Relaxed surfaces of Zr8N7 (C2/m)

Miller indices refer to the conventional cell with roughly a = 11.3 Å, b = 6.5 Å, c = 5.6 Å, beta = 109.7°. A slab's termination, or an adsorbate's site, needn't be the most stable one. Unless it was free, the lattice is the bulk crystal's, which may come from another functional.

A (20-1) slab (14 N and 16 Zr atoms), relaxed in r2SCAN with the first 15 atoms held:
30
Lattice="6.4949 0 0 -3.2474 6.4751 0 0 0 21.9646" pbc="T T F"
N 0 0.008 6.219
N 3.247 3.231 6.213
N 0 6.471 6.215
Zr 1.692 1.568 6.359
Zr 4.803 1.568 6.359
Zr -1.685 4.907 6.364
Zr 1.685 4.907 6.364
Zr 0 6.472 8.494
Zr 0 0 8.554
N 1.624 1.624 8.556
N 4.871 1.624 8.556
Zr 0 3.25 8.618
Zr 3.247 3.247 8.558
N -1.633 4.861 8.556
N 1.633 4.861 8.556
Zr 1.594 1.642 10.836
Zr 4.901 1.642 10.836
Zr -1.641 4.847 10.834
Zr 1.641 4.847 10.834
N 0 3.219 10.875
N 3.247 3.275 10.885
N 3.247 6.471 10.866
Zr 0 0.01 13.036
Zr 3.247 3.216 13.048
Zr 0 3.259 13.047
Zr 3.247 0.003 13.114
N 1.62 1.62 13.22
N 4.875 1.62 13.22
N -1.631 4.861 13.214
N 1.631 4.861 13.214

A (20-1) slab (14 N and 16 Zr atoms), relaxed in r2SCAN with the first 15 atoms held:
30
Lattice="6.4949 0 0 -3.2474 6.4751 0 0 0 21.9646" pbc="T T F"
N 1.622 1.611 6.232
N 4.873 1.611 6.232
N -1.628 4.858 6.243
N 1.628 4.858 6.243
Zr 0 6.473 6.339
Zr 0 0.002 6.427
Zr 3.247 3.207 6.417
Zr 0 3.256 6.415
N 0 0 8.61
Zr 1.585 1.654 8.602
Zr 4.91 1.654 8.602
N 0 3.227 8.607
N 3.247 3.248 8.614
Zr -1.662 4.821 8.618
Zr 1.662 4.821 8.618
Zr 0 0.009 10.846
Zr 0 3.251 10.814
N 1.618 1.62 10.944
N 4.877 1.62 10.944
Zr 3.247 3.224 10.879
N -1.639 4.859 10.946
N 1.639 4.859 10.946
Zr 0 6.465 10.971
Zr 1.691 1.56 13.113
Zr 4.804 1.56 13.113
Zr -1.685 4.901 13.104
Zr 1.685 4.901 13.104
N 3.247 3.226 13.242
N -3.247 6.474 13.223
N 0 6.463 13.255

A (20-1) slab with O added as an adsorbate (14 N, 1 O and 16 Zr atoms), relaxed in r2SCAN with the first 15 atoms held:
31
Lattice="6.4949 0 0 -3.2474 6.4751 0 0 0 21.9646" pbc="T T F"
N 1.622 1.611 6.232
N 4.873 1.611 6.232
N -1.628 4.858 6.243
N 1.628 4.858 6.243
Zr 0 6.473 6.339
Zr 0 0.002 6.427
Zr 3.247 3.207 6.417
Zr 0 3.256 6.415
N 0 0 8.61
Zr 1.585 1.654 8.602
Zr 4.91 1.654 8.602
N 0 3.227 8.607
N 3.247 3.248 8.614
Zr -1.662 4.821 8.618
Zr 1.662 4.821 8.618
Zr 0 3.242 10.827
Zr 3.247 6.471 10.849
N 1.599 1.629 10.923
N 4.895 1.629 10.923
Zr 3.247 3.216 10.865
N -1.628 4.84 10.935
N 1.628 4.84 10.935
Zr 3.247 0.003 10.98
Zr 1.696 1.541 13.072
Zr 4.799 1.541 13.072
O 0 3.228 13.147
Zr -1.664 4.908 13.073
Zr 1.664 4.908 13.073
N 3.247 3.231 13.231
N 3.247 6.474 13.237
N 0 6.438 13.315

A (20-1) slab with N3Zr4 beyond the crystal's formula (17 N and 20 Zr atoms), relaxed in r2SCAN:
37
Lattice="6.4949 0 0 -3.2474 6.4751 0 0 0 24.2088" pbc="T T F"
N 0 0.009 7.459
N 3.247 3.231 7.457
N 0 6.47 7.485
Zr 1.687 1.566 7.609
Zr 4.808 1.566 7.609
Zr -1.692 4.901 7.615
Zr 1.692 4.901 7.615
N 1.618 1.618 9.789
N 4.877 1.618 9.789
Zr 3.247 3.234 9.827
N -1.63 4.857 9.79
N 1.63 4.857 9.79
Zr 0 6.468 9.77
Zr 3.247 6.473 9.825
Zr 0 3.242 9.875
N 0 0 12.104
Zr 1.591 1.644 12.109
Zr 4.904 1.644 12.109
N 0 3.217 12.099
N 3.247 3.259 12.11
Zr -1.656 4.831 12.1
Zr 1.656 4.831 12.1
Zr 3.247 3.233 14.334
Zr 0 0.002 14.384
Zr 3.247 0.007 14.439
N 1.617 1.618 14.419
N 4.878 1.618 14.419
Zr 0 3.241 14.382
N -1.629 4.857 14.42
N 1.629 4.857 14.42
Zr 1.555 1.574 16.594
Zr 4.94 1.574 16.594
Zr -1.561 4.909 16.6
Zr 1.561 4.909 16.6
N 3.247 0.005 16.723
N 3.247 6.466 16.749
N 0 3.245 16.752

A (20-1) slab with N4Zr4 beyond the crystal's formula (18 N and 20 Zr atoms), relaxed in r2SCAN:
38
Lattice="6.4949 0 0 -3.2474 6.4751 0 0 0 24.3167" pbc="T T F"
N 1.623 1.618 7.483
N 4.872 1.618 7.483
N -1.623 4.849 7.478
N 1.623 4.849 7.478
Zr 0 6.465 7.583
Zr 3.247 3.214 7.66
Zr 0 3.257 7.666
Zr 3.247 6.473 7.682
N 3.247 3.257 9.832
N 0 0.003 9.878
Zr 1.6 1.621 9.867
Zr 4.895 1.621 9.867
N 0 3.217 9.857
Zr -1.65 4.841 9.856
Zr 1.65 4.841 9.856
Zr 3.247 3.214 12.054
Zr 3.247 6.468 12.144
N 1.612 1.614 12.158
N 4.883 1.614 12.158
Zr 0 3.235 12.173
N -1.624 4.851 12.158
N 1.624 4.851 12.158
Zr 3.247 0.014 12.263
Zr 1.6 1.607 14.449
Zr 4.895 1.607 14.449
N 0 3.225 14.438
N 0 0.011 14.459
Zr -1.597 4.862 14.46
Zr 1.597 4.862 14.46
N 0 6.446 14.485
Zr 0 3.23 16.635
Zr 3.247 0.014 16.657
Zr 3.247 3.238 16.734
Zr 3.247 6.446 16.65
N 1.623 1.61 16.834
N 4.872 1.61 16.834
N -1.624 4.854 16.839
N 1.624 4.854 16.839

A (20-1) slab with NZr4 beyond the crystal's formula (15 N and 20 Zr atoms), relaxed in r2SCAN:
35
Lattice="6.4949 0 0 -3.2474 6.4751 0 0 0 24.2088" pbc="T T F"
N 0.001 0.004 7.444
N 3.26 3.23 7.411
N 0.022 6.458 7.393
Zr 1.702 1.554 7.496
Zr 4.802 1.565 7.606
Zr -1.687 4.921 7.585
Zr 1.697 4.888 7.593
Zr 0.015 6.456 9.733
N 4.877 1.615 9.802
Zr 3.267 3.236 9.796
Zr -0.035 3.269 9.848
N -1.653 4.834 9.777
N 1.634 4.871 9.775
Zr 3.227 6.465 9.841
Zr -1.657 4.853 12.01
N 6.47 0 12.104
Zr 4.901 1.661 12.094
N -0.007 3.239 12.112
N 3.24 3.237 12.096
Zr 1.653 4.814 12.115
Zr 1.591 1.623 12.199
Zr 6.475 0.01 14.368
N 1.594 1.641 14.432
N 4.882 1.604 14.434
Zr 0.019 3.239 14.413
Zr 3.213 3.206 14.361
N 1.63 4.86 14.407
Zr 3.263 0.019 14.476
Zr 1.56 1.554 16.623
Zr 4.944 1.587 16.616
Zr 1.554 4.91 16.603
Zr -1.546 4.921 16.713
N 3.27 0.018 16.816
N 0.012 3.245 16.798
N 3.248 6.471 16.765

A (20-1) slab with N6Zr8 beyond the crystal's formula (34 N and 40 Zr atoms), relaxed in r2SCAN:
74
Lattice="7.2438 0 0 -1.4204 11.6113 0 0 0 24.3167" pbc="T T F"
N 2.18 0.725 7.472
N 6.532 2.172 7.482
N 3.654 3.633 7.478
N 0.737 5.09 7.466
N 2.198 7.993 7.481
Zr 4.323 8.862 7.546
N -0.717 9.443 7.468
N 3.635 10.91 7.468
Zr 1.475 2.886 7.592
Zr 0.099 7.319 7.643
Zr 0.022 0.026 7.685
Zr 4.321 1.457 7.66
Zr 5.883 4.239 7.655
Zr 2.829 5.746 7.666
Zr 1.461 10.176 7.668
N 4.373 1.442 9.833
N 0.045 7.26 9.839
Zr 2.174 7.971 9.849
N 0.005 0.003 9.89
Zr 2.164 0.707 9.88
Zr 6.497 2.167 9.866
Zr 3.663 3.664 9.862
N 5.8 4.354 9.873
Zr 0.731 5.124 9.85
N 2.922 5.816 9.88
Zr 5.098 6.5 9.889
Zr -0.7 9.444 9.862
N 1.445 10.174 9.865
Zr 3.656 10.901 9.855
Zr 4.321 1.46 12.057
Zr 2.913 5.806 12.138
Zr -0.006 7.27 12.059
Zr 7.236 0.001 12.153
N 2.161 0.72 12.165
N 6.52 2.179 12.158
N 3.636 3.639 12.152
Zr 5.805 4.357 12.164
N 0.738 5.075 12.153
N 5.078 6.51 12.154
N 2.188 7.985 12.158
N -0.702 9.46 12.162
Zr 1.464 10.164 12.179
N 3.639 10.895 12.164
Zr 1.476 2.898 12.26
Zr 4.383 8.699 12.258
N 7.241 0.004 14.444
Zr 3.633 3.651 14.436
N 5.792 4.356 14.427
Zr -0.722 9.47 14.427
N 1.455 10.153 14.437
Zr 2.134 0.695 14.455
Zr 6.544 2.192 14.451
N 1.424 2.917 14.483
Zr 0.721 5.068 14.462
N 2.931 5.796 14.452
Zr 5.077 6.526 14.455
Zr 2.202 7.999 14.468
N 4.331 8.71 14.478
Zr 3.646 10.846 14.466
Zr 5.775 4.332 16.632
Zr 2.916 5.794 16.649
Zr 7.158 0.119 16.662
Zr 4.322 1.472 16.725
Zr 1.476 2.901 16.656
Zr 4.278 8.651 16.674
Zr 1.547 10.224 16.651
N 2.143 0.726 16.839
N 6.509 2.187 16.834
N 3.617 3.633 16.845
N 0.741 5.06 16.848
N 5.093 6.527 16.849
Zr 0.054 7.108 16.77
N 2.178 7.977 16.835
N 3.64 10.879 16.851

A (20-1) slab with N4Zr8 beyond the crystal's formula (32 N and 40 Zr atoms), relaxed in r2SCAN:
72
Lattice="7.2438 0 0 -1.4204 11.6113 0 0 0 24.2088" pbc="T T F"
N 0.011 0.002 7.449
N 2.903 5.804 7.421
N 4.346 1.457 7.464
N 1.449 2.906 7.478
N 4.374 8.707 7.451
Zr 2.165 0.815 7.617
Zr 6.524 2.086 7.622
Zr 3.563 3.596 7.618
Zr 0.827 5.037 7.594
Zr 4.991 6.552 7.591
Zr 2.278 7.957 7.591
Zr -0.788 9.489 7.589
Zr 3.712 10.93 7.618
Zr 4.37 8.703 9.75
N 2.176 0.721 9.797
Zr 4.346 1.447 9.831
N 6.515 2.17 9.796
Zr 1.446 2.914 9.769
N 3.639 3.626 9.805
N 0.739 5.087 9.791
Zr 2.908 5.817 9.802
N 5.081 6.527 9.797
Zr 0.015 7.265 9.845
N 2.194 7.982 9.799
N -0.703 9.445 9.79
N 3.646 10.891 9.803
Zr -1.419 11.601 9.817
Zr 5.814 4.38 9.862
Zr 1.469 10.133 9.859
N 7.24 0 12.108
Zr 2.177 0.687 12.111
N 4.363 1.445 12.112
Zr 6.484 2.159 12.098
Zr 3.671 3.647 12.111
N 5.793 4.361 12.097
Zr 0.734 5.118 12.098
N 2.916 5.806 12.101
Zr 5.095 6.49 12.101
N 0.036 7.247 12.104
Zr 2.159 7.961 12.106
Zr -0.668 9.456 12.103
N 1.456 10.17 12.104
Zr 3.64 10.926 12.108
Zr 4.341 1.426 14.347
Zr 0.022 7.283 14.35
N 2.173 0.718 14.418
N 6.517 2.179 14.404
Zr 1.466 2.892 14.44
N 3.641 3.635 14.413
Zr 5.809 4.358 14.378
N 0.735 5.085 14.412
Zr 2.91 5.816 14.392
N 5.089 6.526 14.405
N 2.195 7.972 14.419
N -0.703 9.435 14.41
Zr 1.476 10.152 14.363
N 3.654 10.889 14.412
Zr -1.417 11.6 14.407
Zr 4.365 8.714 14.459
Zr 2.085 0.769 16.615
Zr 6.593 2.21 16.59
Zr 3.631 3.72 16.587
Zr 0.747 4.99 16.592
Zr 5.023 6.487 16.591
Zr 2.279 7.927 16.62
Zr -0.787 9.46 16.617
Zr 3.744 10.865 16.617
N 1.463 2.899 16.731
N 5.81 4.349 16.745
N 0.008 0.001 16.788
N 2.901 5.804 16.759
N 4.362 8.71 16.758

A (20-1) slab with N4Zr12 beyond the crystal's formula (18 N and 28 Zr atoms), relaxed in r2SCAN:
46
Lattice="6.4949 0 0 -3.2474 6.4751 0 0 0 28.8051" pbc="T T F"
Zr 1.613 1.635 7.626
Zr 4.882 1.635 7.626
Zr -1.64 4.832 7.625
Zr 1.64 4.832 7.625
Zr 0 6.471 9.703
N 1.618 1.616 9.844
N 4.877 1.616 9.844
Zr 0 3.248 9.8
Zr 3.247 3.22 9.804
N -1.631 4.853 9.841
N 1.631 4.853 9.841
Zr 3.247 6.473 9.81
Zr 1.588 1.647 12.086
Zr 4.907 1.647 12.086
N 0 3.227 12.104
N 3.247 3.255 12.098
Zr -1.659 4.824 12.079
Zr 1.659 4.824 12.079
N 3.247 6.468 12.1
Zr 3.247 0.009 14.444
N 1.601 1.614 14.403
N 4.894 1.614 14.403
Zr 0 3.231 14.409
Zr 3.247 3.218 14.361
N -1.624 4.851 14.403
N 1.624 4.851 14.403
Zr 3.247 6.472 14.396
N 0 0.001 16.701
Zr 1.588 1.581 16.719
Zr 4.907 1.581 16.719
N 0 3.235 16.705
Zr -1.588 4.879 16.727
Zr 1.588 4.879 16.727
N 0 6.448 16.707
Zr 3.247 0.008 19.001
N 1.618 1.612 18.961
N 4.877 1.612 18.961
Zr 0 3.23 18.995
N -1.617 4.85 18.964
N 1.617 4.85 18.964
Zr 3.247 6.455 19.005
Zr 3.247 3.232 19.103
Zr 1.613 1.593 21.18
Zr 4.882 1.593 21.18
Zr -1.608 4.871 21.18
Zr 1.608 4.871 21.18

A (20-1) slab with N2Zr12 beyond the crystal's formula (16 N and 28 Zr atoms), relaxed in r2SCAN:
44
Lattice="6.4949 0 0 -3.2474 6.4751 0 0 0 28.8051" pbc="T T F"
Zr 4.878 1.639 7.524
Zr 1.595 1.641 7.622
Zr -1.625 4.83 7.632
Zr 1.641 4.895 7.622
Zr -0.026 6.474 9.679
Zr 0.021 3.274 9.774
Zr 3.216 3.253 9.776
Zr -3.227 6.472 9.79
N 1.618 1.623 9.853
N -1.633 4.872 9.85
N 1.623 4.859 9.851
Zr 1.583 1.655 12.067
N 0.005 3.247 12.109
N 3.231 3.254 12.09
Zr -1.673 4.815 12.073
Zr 1.654 4.841 12.072
N 3.249 6.467 12.102
Zr 4.9 1.653 12.163
Zr 3.255 3.216 14.34
Zr 0.001 0.01 14.399
N 1.606 1.619 14.371
N 4.889 1.609 14.434
Zr -0.001 3.218 14.406
N -1.624 4.851 14.403
N 1.624 4.851 14.403
Zr 3.24 0.011 14.465
Zr 1.595 1.575 16.642
Zr 4.911 1.573 16.738
N -0.001 3.235 16.703
Zr -1.574 4.888 16.732
Zr 1.593 4.862 16.733
N 0.016 6.449 16.715
N 3.242 6.456 16.696
N 4.877 1.605 18.952
Zr -0.021 3.231 19.015
N -1.615 4.831 18.955
N 1.624 4.844 18.955
Zr 3.227 6.429 19.031
Zr 0.031 6.45 19.03
Zr 3.273 3.229 19.126
Zr 4.9 1.586 21.183
Zr 1.606 4.808 21.183
Zr -1.623 4.873 21.174
Zr 1.617 1.589 21.281
